Relaxed surfaces of TiV2C2 (Immm)

Miller indices refer to the conventional cell with roughly a = 3.0 Å, b = 4.0 Å, c = 9.2 Å. A slab's termination, or an adsorbate's site, needn't be the most stable one. Unless it was free, the lattice is the bulk crystal's, which may come from another functional.

A (103) slab (12 C, 6 Ti and 12 V atoms), relaxed in r2SCAN:
30
Lattice="4.0079 0 0 -2.0039 6.4314 0 0 0 25.7074" pbc="T T F"
C 0 0.004 7.375
C 2.004 2.2 7.397
V 2.004 0.229 7.649
V 0 1.979 7.582
Ti 2.004 4.304 7.607
V 2.004 6.428 9.483
C 2.004 4.374 9.637
C 2.004 0.1 9.661
Ti 2.004 2.223 9.67
V 0 4.534 9.757
V 2.004 4.298 11.623
Ti 2.004 0.143 11.783
C 2.004 2.282 11.785
C 0 4.445 11.789
V 0 2.446 11.931
V 2.004 2.191 13.777
C 2.004 0.193 13.919
C 0 2.356 13.923
Ti 0 4.495 13.925
V 0 0.34 14.084
V 2.004 0.104 15.951
Ti 0 2.415 16.037
C 0 4.538 16.047
C 0 0.264 16.071
V 2.004 4.641 16.224
Ti 0 0.334 18.101
V 2.004 2.659 18.126
V 0 4.409 18.058
C 0 2.438 18.311
C 2.004 4.634 18.332

A (010) slab (12 C, 6 Ti and 12 V atoms), relaxed in r2SCAN:
30
Lattice="2.9962 0 0 0 9.2009 0 0 0 24.7196" pbc="T T F"
C 1.498 1.568 7.246
C 1.498 7.633 7.246
V 0 2.814 7.438
V 0 6.386 7.438
Ti 0 0 7.541
C 0 3.058 9.348
C 0 6.143 9.348
V 1.498 1.691 9.375
Ti 1.498 4.6 9.418
V 1.498 7.51 9.375
V 0 2.857 11.348
V 0 6.344 11.348
Ti 0 0 11.372
C 1.498 1.52 11.369
C 1.498 7.681 11.369
Ti 1.498 4.6 13.348
V 1.498 1.743 13.372
C 0 3.081 13.351
C 0 6.12 13.351
V 1.498 7.457 13.372
Ti 0 0 15.301
V 0 2.909 15.344
V 0 6.291 15.344
C 1.498 1.542 15.371
C 1.498 7.659 15.371
Ti 1.498 4.6 17.179
V 1.498 1.786 17.282
V 1.498 7.415 17.282
C 0 3.033 17.473
C 0 6.168 17.473

A (011) slab (8 C, 4 Ti and 8 V atoms), relaxed in r2SCAN:
20
Lattice="2.9962 0 0 1.4981 5.018 0 0 0 28.0063" pbc="T T F"
V 2.996 4.206 7.47
C 1.498 2.989 7.757
Ti 2.996 1.705 8.616
C 1.498 0.207 9.088
V 1.498 3.98 9.67
V 1.498 0.812 11.012
C 1.498 4.598 11.558
Ti 2.996 3.19 12.163
C 1.498 1.803 12.779
V 2.996 0.577 13.302
V 1.498 2.407 14.704
C 2.996 1.182 15.228
Ti 2.996 4.813 15.843
C 1.498 3.404 16.449
V 2.996 2.172 16.994
V 1.498 4.023 18.337
C 2.996 2.778 18.918
Ti 1.498 1.279 19.39
C 1.498 5.014 20.249
V 2.996 3.797 20.536

A (001) slab (12 C, 6 Ti and 12 V atoms), relaxed in r2SCAN:
30
Lattice="4.0079 0 0 0 5.9924 0 0 0 28.5014" pbc="T T F"
Ti 0 0 7.524
C 0 1.498 8.803
C 0 4.493 8.803
V 2.004 1.428 9.125
V 2.004 4.563 9.127
V 0 2.995 10.11
V 0 0 10.296
C 2.004 2.996 10.389
C 2.004 5.992 10.479
Ti 2.004 1.509 11.945
Ti 2.004 4.483 11.948
C 2.004 0 13.473
C 2.004 2.996 13.472
V 0 0.001 13.691
V 0 2.996 13.697
V 2.004 1.498 14.804
V 2.004 4.494 14.81
C 0 1.498 15.029
C 0 4.494 15.028
Ti 0 0.011 16.554
Ti 0 2.985 16.556
C 0 4.495 18.023
C 0 1.498 18.113
V 2.004 4.494 18.205
V 2.004 1.499 18.391
V 0 3.066 19.376
V 0 5.924 19.375
C 2.004 0.001 19.698
C 2.004 2.996 19.698
Ti 2.004 4.495 20.977
